Relaxed structures from a DFT study of Ni on Ga's site in GaN (P63mc)

They can include metastable forms and reference structures, such as a clean host or a free molecule. Learned potentials proposed many of the starting structures, and made any amorphous part.

A periodic cell (Ga149N150Ni, net moment 3 μB), relaxed in HSE06:
300
Lattice="15.9242 0 0 -7.9621 13.7908 0 0 0 15.534" pbc="T T T"
Ga 3.179 1.843 0.002
Ga 6.368 1.839 -0.001
Ga 9.555 1.839 -0.001
Ga 12.744 1.843 0.002
Ga -1.595 4.59 0.002
Ga 1.593 4.59 0.002
Ga 4.778 4.597 -0.001
Ga 7.961 4.597 -0.001
Ga 11.145 4.597 -0.001
Ga -3.185 7.354 -0.001
Ga -0.001 7.353 -0.001
Ga 3.184 7.354 -0.001
Ga 6.369 7.355 -0.001
Ga 9.554 7.355 -0.001
Ga -4.779 10.114 -0.001
Ga -1.593 10.113 -0.001
Ga 1.592 10.113 -0.001
Ga 4.777 10.114 -0.001
Ga 7.961 10.112 -0.001
Ga -6.377 12.873 0.002
Ga -3.187 12.872 -0.001
Ga -0.001 12.871 -0.001
Ga 3.186 12.872 -0.001
Ga 6.375 12.873 0.002
N -0.001 1.839 1.94
N 3.186 1.839 1.953
N 6.369 1.839 1.952
N 9.554 1.839 1.952
N 12.737 1.839 1.953
N -1.595 4.598 1.953
N 1.593 4.598 1.953
N 4.777 4.597 1.952
N 7.961 4.597 1.952
N 11.146 4.597 1.952
N -3.186 7.355 1.952
N -0.001 7.355 1.952
N 3.184 7.355 1.952
N 6.369 7.355 1.952
N 9.554 7.355 1.952
N -4.778 10.113 1.952
N -1.593 10.113 1.952
N 1.592 10.113 1.952
N 4.777 10.113 1.952
N 7.961 10.112 1.952
N -6.37 12.869 1.953
N -3.185 12.871 1.952
N -0.001 12.871 1.952
N 3.184 12.871 1.952
N 6.369 12.869 1.953
Ga 1.591 0.92 2.578
Ga 4.777 0.919 2.588
Ga 7.961 0.919 2.588
Ga 11.146 0.919 2.588
Ga 14.332 0.92 2.578
Ga -0.001 3.676 2.578
Ga 3.185 3.678 2.588
Ga 6.369 3.677 2.588
Ga 9.554 3.677 2.588
Ga 12.738 3.678 2.588
Ga -1.593 6.436 2.588
Ga 1.592 6.436 2.588
Ga 4.777 6.436 2.588
Ga 7.961 6.435 2.588
Ga 11.146 6.436 2.588
Ga -3.185 9.194 2.588
Ga -0.001 9.194 2.588
Ga 3.184 9.194 2.588
Ga 6.369 9.193 2.588
Ga 9.554 9.193 2.588
Ga -4.778 11.951 2.588
Ga -1.593 11.952 2.588
Ga 1.592 11.952 2.588
Ga 4.776 11.951 2.588
Ga 7.961 11.951 2.588
N 1.591 0.919 4.535
N 4.777 0.919 4.541
N 7.961 0.919 4.541
N 11.146 0.919 4.541
N 14.332 0.919 4.535
N -0.001 3.677 4.535
N 3.185 3.678 4.541
N 6.369 3.677 4.541
N 9.554 3.677 4.541
N 12.738 3.678 4.541
N -1.593 6.436 4.541
N 1.592 6.436 4.541
N 4.777 6.436 4.541
N 7.961 6.435 4.541
N 11.146 6.436 4.541
N -3.185 9.194 4.541
N -0.001 9.194 4.541
N 3.184 9.194 4.541
N 6.369 9.194 4.541
N 9.554 9.194 4.541
N -4.778 11.952 4.541
N -1.593 11.952 4.541
N 1.592 11.952 4.541
N 4.776 11.952 4.541
N 7.961 11.951 4.541
Ga -0.001 1.839 5.172
Ga 3.183 1.838 5.174
Ga 6.369 1.838 5.177
Ga 9.554 1.838 5.177
Ga 12.739 1.838 5.174
Ga -1.592 4.596 5.174
Ga 1.591 4.596 5.174
Ga 4.777 4.597 5.177
Ga 7.961 4.597 5.177
Ga 11.146 4.597 5.177
Ga -3.185 7.355 5.177
Ga -0.001 7.355 5.177
Ga 3.184 7.355 5.177
Ga 6.369 7.355 5.177
Ga 9.554 7.355 5.177
Ga -4.778 10.113 5.177
Ga -1.593 10.113 5.177
Ga 1.592 10.113 5.177
Ga 4.777 10.113 5.177
Ga 7.961 10.113 5.177
Ga -6.37 12.872 5.174
Ga -3.185 12.871 5.177
Ga -0.001 12.871 5.177
Ga 3.184 12.871 5.177
Ga 6.369 12.872 5.174
N -0.001 1.839 7.127
N 3.184 1.838 7.128
N 6.369 1.838 7.13
N 9.554 1.838 7.13
N 12.739 1.839 7.128
N -1.593 4.597 7.128
N 1.592 4.597 7.128
N 4.777 4.597 7.13
N 7.961 4.597 7.13
N 11.146 4.597 7.13
N -3.185 7.355 7.13
N -0.001 7.355 7.13
N 3.184 7.355 7.13
N 6.369 7.355 7.13
N 9.554 7.355 7.13
N -4.778 10.113 7.13
N -1.593 10.113 7.13
N 1.592 10.113 7.13
N 4.777 10.113 7.13
N 7.961 10.113 7.13
N -6.37 12.871 7.128
N -3.186 12.871 7.13
N -0.001 12.871 7.13
N 3.184 12.871 7.13
N 6.369 12.871 7.128
Ga 1.592 0.919 7.763
Ga 4.776 0.919 7.765
Ga 7.961 0.919 7.766
Ga 11.147 0.919 7.765
Ga 14.331 0.919 7.763
Ga -0.001 3.677 7.763
Ga 3.184 3.677 7.764
Ga 6.369 3.677 7.766
Ga 9.554 3.677 7.766
Ga 12.739 3.677 7.764
Ga -1.593 6.435 7.765
Ga 1.592 6.435 7.765
Ga 4.777 6.435 7.766
Ga 7.961 6.435 7.766
Ga 11.146 6.435 7.766
Ga -3.185 9.194 7.766
Ga -0.001 9.194 7.766
Ga 3.184 9.194 7.766
Ga 6.369 9.194 7.766
Ga 9.554 9.194 7.766
Ga -4.778 11.952 7.765
Ga -1.593 11.952 7.766
Ga 1.592 11.952 7.766
Ga 4.777 11.952 7.765
Ga 7.961 11.952 7.764
N 1.592 0.919 9.716
N 4.776 0.919 9.719
N 7.961 0.919 9.719
N 11.147 0.919 9.719
N 14.331 0.919 9.716
N -0.001 3.678 9.716
N 3.184 3.677 9.718
N 6.369 3.677 9.719
N 9.554 3.677 9.719
N 12.739 3.677 9.718
N -1.593 6.435 9.719
N 1.592 6.435 9.719
N 4.776 6.435 9.719
N 7.961 6.435 9.719
N 11.146 6.435 9.719
N -3.186 9.194 9.719
N -0.001 9.193 9.719
N 3.184 9.194 9.719
N 6.369 9.194 9.719
N 9.554 9.194 9.719
N -4.778 11.952 9.719
N -1.593 11.952 9.719
N 1.592 11.952 9.719
N 4.777 11.952 9.719
N 7.961 11.952 9.718
Ga -0.001 1.839 10.35
Ga 3.183 1.838 10.354
Ga 6.369 1.838 10.355
Ga 9.554 1.838 10.355
Ga 12.74 1.838 10.354
Ga -1.592 4.596 10.354
Ga 1.591 4.596 10.354
Ga 4.776 4.597 10.354
Ga 7.961 4.597 10.355
Ga 11.147 4.597 10.354
Ga -3.185 7.355 10.355
Ga -0.001 7.354 10.355
Ga 3.184 7.355 10.355
Ga 6.369 7.355 10.355
Ga 9.554 7.355 10.355
Ga -4.778 10.113 10.355
Ga -1.593 10.113 10.355
Ga 1.592 10.113 10.355
Ga 4.777 10.113 10.355
Ga 7.961 10.113 10.354
Ga -6.371 12.872 10.354
Ga -3.186 12.871 10.355
Ga -0.001 12.871 10.355
Ga 3.185 12.871 10.355
Ga 6.369 12.872 10.354
N -0.001 1.839 12.3
N 3.182 1.839 12.308
N 6.368 1.838 12.308
N 9.555 1.838 12.308
N 12.741 1.839 12.308
N -1.592 4.595 12.308
N 1.591 4.595 12.308
N 4.776 4.597 12.308
N 7.961 4.597 12.308
N 11.146 4.597 12.308
N -3.185 7.354 12.308
N -0.001 7.354 12.308
N 3.184 7.354 12.309
N 6.369 7.355 12.308
N 9.554 7.355 12.308
N -4.778 10.114 12.308
N -1.593 10.113 12.308
N 1.592 10.113 12.308
N 4.777 10.114 12.308
N 7.961 10.113 12.308
N -6.371 12.873 12.308
N -3.186 12.871 12.308
N -0.001 12.871 12.308
N 3.185 12.871 12.308
N 6.37 12.873 12.308
Ga 1.587 0.922 12.945
Ga 4.775 0.92 12.944
Ga 7.961 0.919 12.944
Ga 11.148 0.92 12.944
Ga 14.336 0.922 12.945
Ga -0.001 3.671 12.945
Ga 3.184 3.677 12.944
Ga 6.369 3.677 12.944
Ga 9.554 3.677 12.944
Ga 12.739 3.677 12.944
Ga -1.592 6.434 12.944
Ga 1.591 6.434 12.944
Ga 4.776 6.435 12.944
Ga 7.961 6.435 12.944
Ga 11.146 6.435 12.944
Ga -3.186 9.194 12.944
Ga -0.001 9.193 12.944
Ga 3.184 9.194 12.944
Ga 6.369 9.194 12.944
Ga 9.554 9.194 12.944
Ga -4.779 11.953 12.944
Ga -1.593 11.952 12.944
Ga 1.592 11.952 12.944
Ga 4.778 11.953 12.944
Ga 7.961 11.952 12.944
N 1.586 0.923 14.899
N 4.773 0.92 14.898
N 7.961 0.919 14.897
N 11.15 0.92 14.898
N 14.337 0.922 14.899
N -0.001 3.671 14.899
N 3.186 3.678 14.897
N 6.369 3.677 14.897
N 9.554 3.677 14.897
N 12.737 3.678 14.897
N -1.592 6.432 14.898
N 1.591 6.432 14.898
N 4.777 6.436 14.897
N 7.961 6.435 14.897
N 11.146 6.436 14.897
N -3.186 9.194 14.897
N -0.001 9.193 14.897
N 3.184 9.194 14.897
N 6.369 9.193 14.897
N 9.554 9.193 14.897
N 7.961 11.95 14.897
N -4.781 11.954 14.898
N -1.594 11.952 14.897
N 1.593 11.952 14.897
N 4.779 11.954 14.898
Ni -0.001 1.839 15.526

A periodic cell (Ga149N150Ni, charge -1, net moment 2 μB), relaxed in HSE06:
300
Lattice="15.9242 0 0 -7.9621 13.7908 0 0 0 15.534" pbc="T T T"
Ga 6.367 1.838 -0.001
Ga 9.556 1.838 -0.001
Ga 7.962 4.595 -0.001
Ga -3.189 7.361 0
Ga 3.189 7.361 0
Ga 6.369 7.353 0
Ga 9.554 7.353 0
Ga -4.779 10.113 0
Ga 4.778 10.113 0
Ga 7.962 10.114 -0.001
N 0 1.832 1.995
N 3.186 1.837 1.953
N 6.37 1.838 1.954
N 9.553 1.838 1.954
N 12.737 1.837 1.953
N -1.595 4.602 1.952
N 1.594 4.602 1.952
N 4.777 4.596 1.953
N 7.962 4.596 1.954
N 11.146 4.596 1.953
N -3.187 7.357 1.955
N 0 7.357 1.951
N 3.186 7.357 1.955
N 6.37 7.353 1.954
N 9.554 7.353 1.954
N -4.777 10.11 1.955
N -1.593 10.113 1.953
N 1.592 10.113 1.953
N 4.777 10.11 1.955
N 7.962 10.109 1.954
N -6.368 12.863 1.956
N -3.185 12.87 1.952
N 0 12.871 1.953
N 3.184 12.87 1.952
N 6.367 12.863 1.956
Ga 1.574 0.923 2.573
Ga 4.771 0.92 2.584
Ga 7.962 0.92 2.587
Ga 11.152 0.92 2.584
Ga 14.349 0.923 2.573
Ga 0 3.656 2.572
Ga 3.178 3.673 2.581
Ga 6.367 3.676 2.586
Ga 9.556 3.676 2.586
Ga 12.745 3.673 2.581
Ga -1.592 6.432 2.585
Ga 1.591 6.432 2.585
Ga 4.776 6.433 2.587
Ga 7.962 6.434 2.588
Ga 11.148 6.433 2.587
Ga -3.186 9.194 2.588
Ga 0 9.193 2.586
Ga 3.185 9.194 2.588
Ga 6.37 9.193 2.588
Ga 9.554 9.193 2.588
Ga -4.781 11.953 2.586
Ga -1.595 11.953 2.586
Ga 1.594 11.953 2.586
Ga 4.78 11.953 2.586
Ga 7.962 11.954 2.584
N 1.598 0.914 4.545
N 4.779 0.918 4.541
N 7.962 0.919 4.542
N 11.144 0.918 4.541
N 14.325 0.914 4.545
N 0 3.683 4.543
N 3.185 3.677 4.54
N 6.37 3.677 4.542
N 9.554 3.677 4.542
N 12.738 3.677 4.54
N -1.593 6.438 4.541
N 1.593 6.438 4.541
N 4.777 6.435 4.542
N 7.962 6.434 4.542
N 11.146 6.435 4.542
N -3.185 9.194 4.543
N 0 9.195 4.541
N 3.184 9.194 4.543
N 6.369 9.192 4.543
N 9.554 9.192 4.543
N -4.776 11.949 4.542
N 4.775 11.949 4.542
N 7.962 11.949 4.543
N -1.592 11.952 4.541
N 1.591 11.952 4.542
Ga -0.001 1.837 5.159
Ga 3.182 1.836 5.172
Ga 6.368 1.838 5.176
Ga 9.555 1.838 5.176
Ga 12.741 1.836 5.172
Ga -1.59 4.595 5.172
Ga 1.589 4.595 5.172
Ga 4.774 4.595 5.174
Ga 7.962 4.595 5.176
Ga 11.149 4.595 5.174
Ga -3.185 7.354 5.175
Ga 0 7.354 5.174
Ga 3.184 7.354 5.175
Ga 6.369 7.354 5.177
Ga 9.554 7.354 5.177
Ga -4.778 10.113 5.176
Ga -1.593 10.113 5.176
Ga 1.592 10.113 5.176
Ga 4.777 10.113 5.176
Ga 7.962 10.114 5.176
Ga -6.37 12.873 5.174
Ga -3.186 12.871 5.175
Ga 0 12.871 5.176
Ga 3.185 12.871 5.175
Ga 6.369 12.873 5.174
N 0 1.839 7.122
N 3.186 1.839 7.129
N 6.37 1.838 7.13
N 9.554 1.838 7.13
N 12.738 1.839 7.129
N -1.594 4.598 7.128
N 1.593 4.598 7.128
N 4.778 4.597 7.129
N 7.962 4.596 7.131
N 11.145 4.597 7.129
N -3.186 7.355 7.13
N 0 7.356 7.128
N 3.185 7.355 7.13
N 6.369 7.354 7.131
N 9.554 7.354 7.131
N -4.778 10.112 7.13
N -1.593 10.113 7.131
N 1.592 10.113 7.131
N 4.777 10.112 7.13
N 7.962 10.111 7.13
N -6.37 12.869 7.13
N -3.185 12.871 7.13
N 0 12.871 7.131
N 3.184 12.871 7.13
N 6.369 12.869 7.13
Ga 1.589 0.92 7.762
Ga 4.775 0.919 7.766
Ga 7.962 0.92 7.766
Ga 11.148 0.919 7.766
Ga 14.334 0.92 7.762
Ga 0 3.675 7.761
Ga 3.184 3.676 7.763
Ga 6.368 3.677 7.766
Ga 9.555 3.677 7.766
Ga 12.739 3.676 7.763
Ga -1.593 6.435 7.764
Ga 1.592 6.435 7.764
Ga 4.776 6.435 7.766
Ga 7.962 6.435 7.767
Ga 11.147 6.435 7.766
Ga -3.186 9.194 7.766
Ga 0 9.193 7.767
Ga 3.185 9.194 7.766
Ga 6.369 9.194 7.766
Ga 9.554 9.194 7.766
Ga -4.779 11.953 7.766
Ga -1.594 11.952 7.767
Ga 1.593 11.952 7.767
Ga 4.778 11.953 7.766
Ga 7.962 11.952 7.764
N 1.591 0.92 9.714
N 4.777 0.919 9.718
N 7.962 0.919 9.719
N 11.146 0.919 9.718
N 14.333 0.92 9.714
N 0 3.678 9.713
N 3.186 3.677 9.714
N 6.369 3.677 9.719
N 9.554 3.677 9.719
N 12.737 3.677 9.714
N -1.593 6.439 9.715
N 1.592 6.438 9.715
N 4.777 6.435 9.718
N 7.962 6.435 9.72
N 11.146 6.435 9.718
N -3.186 9.195 9.719
N 0 9.195 9.72
N 3.185 9.195 9.719
N 6.369 9.193 9.719
N 9.554 9.193 9.719
N -4.777 11.952 9.717
N -1.593 11.953 9.72
N 1.592 11.953 9.72
N 4.776 11.952 9.717
N 7.962 11.95 9.715
Ga 0 1.84 10.365
Ga 3.181 1.838 10.356
Ga 6.368 1.838 10.357
Ga 9.556 1.838 10.357
Ga 12.742 1.838 10.356
Ga -1.593 4.597 10.351
Ga 1.592 4.597 10.351
Ga 4.775 4.595 10.356
Ga 7.962 4.596 10.356
Ga 11.149 4.595 10.356
Ga -3.185 7.355 10.356
Ga 0 7.354 10.356
Ga 3.184 7.355 10.356
Ga 6.369 7.355 10.356
Ga 9.555 7.355 10.356
Ga -4.778 10.115 10.357
Ga -1.593 10.114 10.357
Ga 1.592 10.114 10.357
Ga 4.778 10.115 10.357
Ga 7.962 10.115 10.357
Ga -6.372 12.873 10.356
Ga -3.187 12.872 10.358
Ga 0 12.872 10.357
Ga 3.187 12.872 10.358
Ga 6.371 12.873 10.356
N 0 1.844 12.31
N 3.185 1.84 12.302
N 6.369 1.838 12.308
N 9.554 1.838 12.308
N 12.739 1.84 12.302
N -1.6 4.604 12.295
N 1.599 4.604 12.295
N 4.778 4.597 12.308
N 7.962 4.596 12.309
N 11.146 4.597 12.308
N -3.187 7.358 12.306
N 0 7.356 12.308
N 3.186 7.358 12.306
N 6.369 7.354 12.309
N 9.554 7.354 12.309
N -4.779 10.113 12.307
N -1.593 10.114 12.309
N 1.592 10.114 12.309
N 4.778 10.113 12.307
N 7.962 10.11 12.308
N -6.372 12.868 12.3
N -3.187 12.872 12.309
N 0 12.872 12.309
N 3.186 12.872 12.309
N 6.371 12.868 12.3
Ga 4.771 0.922 12.949
Ga 7.962 0.92 12.946
Ga 11.152 0.922 12.949
Ga 3.179 3.676 12.946
Ga 6.368 3.677 12.946
Ga 9.556 3.677 12.946
Ga 12.744 3.676 12.946
Ga -1.594 6.434 12.948
Ga 1.593 6.434 12.948
Ga 4.776 6.435 12.945
Ga 7.962 6.435 12.945
Ga 11.148 6.435 12.945
Ga -3.187 9.195 12.946
Ga 0 9.194 12.946
Ga 3.186 9.195 12.946
Ga 6.37 9.194 12.946
Ga 9.554 9.194 12.946
Ga -4.784 11.954 12.95
Ga -1.595 11.954 12.946
Ga 1.594 11.954 12.946
Ga 4.783 11.954 12.95
Ga 7.962 11.954 12.947
Ga 1.589 0.918 12.968
Ga 14.334 0.918 12.968
Ga 0 3.692 12.954
N 1.633 0.878 14.887
N 4.785 0.921 14.899
N 7.962 0.921 14.899
N 11.138 0.921 14.899
N 14.29 0.878 14.887
N 3.184 3.679 14.896
N 6.37 3.678 14.898
N 9.553 3.678 14.898
N 12.739 3.679 14.896
N 0 3.799 14.862
N 4.779 6.435 14.898
N 7.962 6.434 14.898
N 11.144 6.435 14.898
N -1.606 6.461 14.897
N 1.605 6.46 14.897
N -3.187 9.197 14.898
N 0 9.2 14.898
N 3.186 9.197 14.898
N 6.369 9.189 14.899
N 9.554 9.189 14.899
N -4.773 11.938 14.899
N 4.772 11.938 14.899
N 7.962 11.941 14.897
N -1.593 11.954 14.899
N 1.592 11.954 14.899
Ga 3.163 1.828 15.527
Ga 12.76 1.827 15.527
Ni -0.001 1.877 15.507
Ga -1.585 4.607 15.527
Ga 1.584 4.607 15.527
Ga 4.771 4.592 15.532
Ga 11.153 4.592 15.532
Ga 0 7.355 15.528
Ga -1.594 10.115 15.532
Ga 1.593 10.115 15.532
Ga -6.374 12.882 15.531
Ga -3.192 12.873 15.53
Ga 0 12.873 15.532
Ga 3.191 12.873 15.53
Ga 6.373 12.882 15.531

A periodic cell (Ga149N150Ni, net moment 3 μB), relaxed in DD-r2SCAN (18.4% exact exchange):
300
Lattice="15.8551 0 0 -7.9275 13.7309 0 0 0 15.4707" pbc="T T T"
Ga 3.166 1.835 0.002
Ga 6.34 1.831 -0.001
Ga 9.513 1.831 -0.001
Ga 12.688 1.835 0.002
Ga -1.588 4.571 0.002
Ga 1.586 4.571 0.002
Ga 4.757 4.578 0
Ga 7.927 4.577 -0.001
Ga 11.097 4.578 0
Ga -3.172 7.322 -0.001
Ga -0.001 7.321 -0.001
Ga 3.17 7.322 -0.001
Ga 6.341 7.323 -0.001
Ga 9.512 7.323 -0.001
Ga -4.758 10.07 -0.001
Ga -1.586 10.069 -0.001
Ga 1.585 10.069 -0.001
Ga 4.757 10.07 -0.001
Ga 7.927 10.068 0
Ga -6.349 12.817 0.002
Ga -3.173 12.816 -0.001
Ga -0.001 12.816 -0.001
Ga 3.172 12.816 -0.001
Ga 6.347 12.817 0.002
N -0.001 1.831 1.934
N 3.172 1.832 1.945
N 6.342 1.831 1.944
N 9.512 1.831 1.944
N 12.681 1.832 1.945
N -1.588 4.578 1.945
N 1.587 4.578 1.945
N 4.756 4.577 1.944
N 7.927 4.577 1.944
N 11.097 4.577 1.944
N -3.172 7.323 1.944
N -0.001 7.323 1.944
N 3.171 7.323 1.944
N 6.341 7.323 1.944
N 9.512 7.323 1.944
N -4.757 10.069 1.944
N -1.586 10.069 1.944
N 1.585 10.069 1.944
N 4.756 10.069 1.944
N 7.927 10.069 1.944
N -6.342 12.813 1.945
N -3.172 12.816 1.944
N -0.001 12.816 1.944
N 3.17 12.816 1.944
N 6.341 12.813 1.945
Ga 1.584 0.916 2.568
Ga 4.756 0.915 2.578
Ga 7.927 0.915 2.578
Ga 11.097 0.915 2.578
Ga 14.27 0.916 2.568
Ga -0.001 3.66 2.568
Ga 3.171 3.662 2.578
Ga 6.341 3.662 2.578
Ga 9.512 3.662 2.578
Ga 12.683 3.662 2.578
Ga -1.586 6.408 2.578
Ga 1.585 6.408 2.578
Ga 4.756 6.408 2.578
Ga 7.927 6.408 2.578
Ga 11.098 6.408 2.578
Ga -3.172 9.154 2.578
Ga -0.001 9.154 2.578
Ga 3.17 9.154 2.578
Ga 6.341 9.154 2.578
Ga 9.512 9.154 2.578
Ga -4.757 11.9 2.578
Ga -1.586 11.9 2.578
Ga 1.585 11.9 2.578
Ga 4.755 11.9 2.578
Ga 7.927 11.9 2.578
N 1.585 0.916 4.517
N 4.756 0.915 4.522
N 7.927 0.915 4.523
N 11.098 0.915 4.522
N 14.269 0.916 4.517
N -0.001 3.661 4.517
N 3.171 3.662 4.523
N 6.341 3.662 4.523
N 9.512 3.662 4.523
N 12.683 3.662 4.523
N -1.586 6.408 4.522
N 1.585 6.408 4.522
N 4.756 6.408 4.523
N 7.927 6.408 4.523
N 11.098 6.408 4.523
N -3.172 9.154 4.523
N -0.001 9.154 4.523
N 3.17 9.154 4.523
N 6.341 9.154 4.523
N 9.512 9.154 4.523
N -4.757 11.9 4.522
N -1.586 11.9 4.523
N 1.585 11.9 4.523
N 4.756 11.9 4.522
N 7.927 11.9 4.523
Ga -0.001 1.831 5.152
Ga 3.17 1.831 5.154
Ga 6.341 1.831 5.156
Ga 9.512 1.831 5.156
Ga 12.684 1.831 5.154
Ga -1.586 4.577 5.154
Ga 1.584 4.577 5.154
Ga 4.756 4.577 5.156
Ga 7.927 4.577 5.156
Ga 11.098 4.577 5.156
Ga -3.172 7.323 5.156
Ga -0.001 7.323 5.156
Ga 3.17 7.323 5.156
Ga 6.341 7.323 5.156
Ga 9.512 7.323 5.156
Ga -4.757 10.069 5.156
Ga -1.586 10.069 5.156
Ga 1.585 10.069 5.156
Ga 4.756 10.069 5.156
Ga 7.927 10.069 5.156
Ga -6.343 12.816 5.154
Ga -3.172 12.816 5.156
Ga -0.001 12.816 5.156
Ga 3.17 12.816 5.156
Ga 6.341 12.816 5.154
N -0.001 1.831 7.098
N 3.17 1.831 7.099
N 6.341 1.831 7.101
N 9.512 1.831 7.101
N 12.683 1.831 7.099
N -1.586 4.577 7.099
N 1.585 4.577 7.099
N 4.756 4.577 7.101
N 7.927 4.577 7.101
N 11.098 4.577 7.101
N -3.172 7.323 7.101
N -0.001 7.323 7.101
N 3.17 7.323 7.101
N 6.341 7.323 7.101
N 9.512 7.323 7.101
N -4.757 10.069 7.101
N -1.586 10.069 7.101
N 1.585 10.069 7.101
N 4.756 10.069 7.101
N 7.927 10.069 7.101
N -6.343 12.816 7.099
N -3.172 12.816 7.101
N -0.001 12.816 7.101
N 3.17 12.816 7.101
N 6.341 12.816 7.099
Ga 1.585 0.916 7.732
Ga 4.755 0.916 7.734
Ga 7.927 0.915 7.735
Ga 11.098 0.916 7.734
Ga 14.269 0.916 7.732
Ga -0.001 3.662 7.732
Ga 3.17 3.661 7.733
Ga 6.341 3.662 7.735
Ga 9.512 3.662 7.735
Ga 12.684 3.661 7.733
Ga -1.586 6.407 7.734
Ga 1.585 6.407 7.734
Ga 4.756 6.408 7.735
Ga 7.927 6.408 7.735
Ga 11.098 6.408 7.735
Ga -3.172 9.154 7.735
Ga -0.001 9.154 7.735
Ga 3.17 9.154 7.735
Ga 6.341 9.154 7.735
Ga 9.512 9.154 7.735
Ga -4.757 11.9 7.734
Ga -1.586 11.9 7.735
Ga 1.585 11.9 7.735
Ga 4.756 11.9 7.734
Ga 7.927 11.901 7.733
N 1.585 0.915 9.677
N 4.755 0.916 9.679
N 7.927 0.916 9.68
N 11.098 0.916 9.679
N 14.269 0.915 9.677
N -0.001 3.662 9.677
N 3.17 3.661 9.679
N 6.341 3.662 9.68
N 9.512 3.662 9.68
N 12.684 3.661 9.679
N -1.586 6.407 9.679
N 1.585 6.407 9.679
N 4.756 6.408 9.68
N 7.927 6.408 9.68
N 11.098 6.408 9.68
N -3.172 9.154 9.68
N -0.001 9.154 9.68
N 3.17 9.154 9.68
N 6.341 9.154 9.68
N 9.512 9.154 9.68
N -4.758 11.9 9.679
N -1.586 11.9 9.68
N 1.585 11.9 9.68
N 4.756 11.9 9.679
N 7.927 11.901 9.679
Ga -0.001 1.831 10.308
Ga 3.17 1.831 10.313
Ga 6.341 1.831 10.313
Ga 9.513 1.831 10.313
Ga 12.684 1.831 10.313
Ga -1.586 4.576 10.313
Ga 1.584 4.576 10.313
Ga 4.756 4.577 10.313
Ga 7.927 4.577 10.313
Ga 11.098 4.577 10.313
Ga -3.171 7.323 10.313
Ga -0.001 7.323 10.313
Ga 3.17 7.323 10.313
Ga 6.341 7.323 10.313
Ga 9.512 7.323 10.313
Ga -4.757 10.07 10.313
Ga -1.586 10.069 10.313
Ga 1.585 10.069 10.313
Ga 4.756 10.07 10.313
Ga 7.927 10.07 10.313
Ga -6.343 12.816 10.313
Ga -3.172 12.816 10.313
Ga -0.001 12.816 10.313
Ga 3.171 12.816 10.313
Ga 6.342 12.816 10.313
N -0.001 1.831 12.251
N 3.169 1.831 12.258
N 6.341 1.831 12.258
N 9.513 1.831 12.258
N 12.685 1.831 12.258
N -1.585 4.576 12.258
N 1.584 4.576 12.258
N 4.756 4.577 12.258
N 7.927 4.577 12.258
N 11.098 4.577 12.258
N -3.171 7.323 12.258
N -0.001 7.323 12.258
N 3.17 7.323 12.258
N 6.341 7.323 12.258
N 9.512 7.323 12.258
N -4.757 10.07 12.258
N -1.586 10.069 12.258
N 1.585 10.069 12.258
N 4.756 10.07 12.258
N 7.927 10.07 12.258
N -6.344 12.817 12.258
N -3.172 12.816 12.258
N -0.001 12.816 12.258
N 3.171 12.816 12.258
N 6.342 12.817 12.258
Ga 1.58 0.918 12.892
Ga 4.754 0.916 12.892
Ga 7.927 0.916 12.891
Ga 11.1 0.916 12.892
Ga 14.273 0.918 12.892
Ga -0.001 3.656 12.892
Ga 3.17 3.662 12.891
Ga 6.341 3.662 12.891
Ga 9.513 3.662 12.891
Ga 12.683 3.662 12.891
Ga -1.586 6.406 12.892
Ga 1.584 6.406 12.892
Ga 4.756 6.408 12.891
Ga 7.927 6.408 12.891
Ga 11.098 6.408 12.891
Ga -3.172 9.154 12.891
Ga -0.001 9.154 12.892
Ga 3.17 9.154 12.891
Ga 6.341 9.154 12.891
Ga 9.512 9.154 12.891
Ga -4.758 11.902 12.892
Ga -1.587 11.9 12.892
Ga 1.585 11.9 12.892
Ga 4.757 11.902 12.892
Ga 7.927 11.9 12.891
N 1.581 0.918 14.838
N 4.753 0.917 14.837
N 7.927 0.916 14.837
N 11.101 0.917 14.837
N 14.273 0.918 14.838
N -0.001 3.657 14.838
N 3.172 3.663 14.836
N 6.342 3.662 14.836
N 9.512 3.662 14.836
N 12.682 3.663 14.836
N -1.586 6.404 14.837
N 1.584 6.404 14.837
N 4.756 6.408 14.836
N 7.927 6.408 14.836
N 11.098 6.408 14.836
N -3.172 9.154 14.837
N -0.001 9.153 14.837
N 3.17 9.154 14.837
N 6.341 9.154 14.836
N 9.512 9.154 14.836
N -4.76 11.902 14.837
N -1.587 11.901 14.837
N 1.586 11.901 14.837
N 4.759 11.902 14.837
N 7.927 11.898 14.836
Ni -0.001 1.831 15.462
